Relaxed surfaces of Pt2Cu3 (R-3m)

Miller indices refer to the conventional cell with roughly a = 2.7 Å, c = 31.9 Å. A slab's termination, or an adsorbate's site, needn't be the most stable one. Unless it was free, the lattice is the bulk crystal's, which may come from another functional.

A (0001) slab (3 Cu and 2 Pt atoms), relaxed in RPBE with the first atom held:
5
Lattice="2.7364 0 0 -1.3682 2.3698 0 0 0 22.8233" pbc="T T F"
Pt 0 1.58 11.329
Cu 0 0 7.148
Cu 1.368 0.79 9.141
Cu 0 0 13.524
Pt 1.368 0.79 15.685

A (0001) slab with CO added as an adsorbate (1 C, 12 Cu, 1 O and 8 Pt atoms), relaxed in RPBE with the first 12 atoms held:
22
Lattice="5.4728 0 0 -2.7364 4.7396 0 0 0 22.8233" pbc="T T F"
Cu 0 0 5.898
Cu 2.736 0 5.898
Cu -1.368 2.37 5.898
Cu 1.368 2.37 5.898
Cu 1.368 0.79 7.891
Cu 4.105 0.79 7.891
Cu 0 3.16 7.891
Cu 2.736 3.16 7.891
Pt 0 1.58 10.079
Pt 2.736 1.58 10.079
Pt -1.368 3.95 10.079
Pt 1.368 3.95 10.079
Cu 0 0.016 12.275
Cu 2.737 0 12.297
Cu -1.354 2.361 12.276
Cu 1.353 2.36 12.275
Pt 2.735 3.158 14.38
Pt 1.342 0.802 14.519
Pt 4.131 0.804 14.521
Pt 0 3.13 14.52
C 0.002 4.738 15.891
O -0.001 4.738 17.079

A (0001) slab with CO added as an adsorbate (1 C, 12 Cu, 1 O and 8 Pt atoms), relaxed in RPBE with the first 12 atoms held:
22
Lattice="5.4728 0 0 -2.7364 4.7396 0 0 0 22.8233" pbc="T T F"
Cu 0 0 5.898
Cu 2.736 0 5.898
Cu -1.368 2.37 5.898
Cu 1.368 2.37 5.898
Cu 1.368 0.79 7.891
Cu 4.105 0.79 7.891
Cu 0 3.16 7.891
Cu 2.736 3.16 7.891
Pt 0 1.58 10.079
Pt 2.736 1.58 10.079
Pt -1.368 3.95 10.079
Pt 1.368 3.95 10.079
Cu 0 0.012 12.28
Cu 2.737 0 12.284
Cu -1.357 2.363 12.28
Cu 1.358 2.363 12.28
Pt 2.738 3.159 14.387
Pt 1.396 0.774 14.523
Pt 4.08 0.773 14.523
Pt 0.002 3.19 14.523
C 0.001 1.578 15.898
O 0.002 1.579 17.086

A (0001) slab with CO added as an adsorbate (1 C, 12 Cu, 1 O and 8 Pt atoms), relaxed in RPBE with the first 12 atoms held:
22
Lattice="5.4728 0 0 -2.7364 4.7396 0 0 0 22.8233" pbc="T T F"
Cu 0 0 5.898
Cu 2.736 0 5.898
Cu -1.368 2.37 5.898
Cu 1.368 2.37 5.898
Cu 1.368 0.79 7.891
Cu 4.105 0.79 7.891
Cu 0 3.16 7.891
Cu 2.736 3.16 7.891
Pt 0 1.58 10.079
Pt 2.736 1.58 10.079
Pt -1.368 3.95 10.079
Pt 1.368 3.95 10.079
Cu 0.011 0.006 12.268
Cu -1.358 2.376 12.268
Cu 1.338 2.352 12.281
Cu -0.018 4.729 12.286
Pt 4.114 0.795 14.398
Pt 2.695 3.136 14.391
Pt 1.339 0.802 14.57
Pt -0.005 3.129 14.57
C -0.694 4.339 16.048
O -0.683 4.345 17.225

A (0001) slab with CO added as an adsorbate (1 C, 12 Cu, 1 O and 8 Pt atoms), relaxed in RPBE with the first 12 atoms held:
22
Lattice="5.4728 0 0 -2.7364 4.7396 0 0 0 22.8233" pbc="T T F"
Cu 0 0 5.898
Cu 2.736 0 5.898
Cu -1.368 2.37 5.898
Cu 1.368 2.37 5.898
Cu 1.368 0.79 7.891
Cu 4.105 0.79 7.891
Cu 0 3.16 7.891
Cu 2.736 3.16 7.891
Pt 0 1.58 10.079
Pt 2.736 1.58 10.079
Pt -1.368 3.95 10.079
Pt 1.368 3.95 10.079
Cu 0.046 0.026 12.291
Cu 2.691 0.026 12.291
Cu 1.368 2.318 12.291
Cu -1.368 2.369 12.256
Pt 4.105 0.79 14.407
Pt -0.002 3.158 14.408
Pt 2.738 3.158 14.408
Pt 1.368 0.789 14.647
C 1.368 0.789 16.541
O 1.368 0.79 17.695
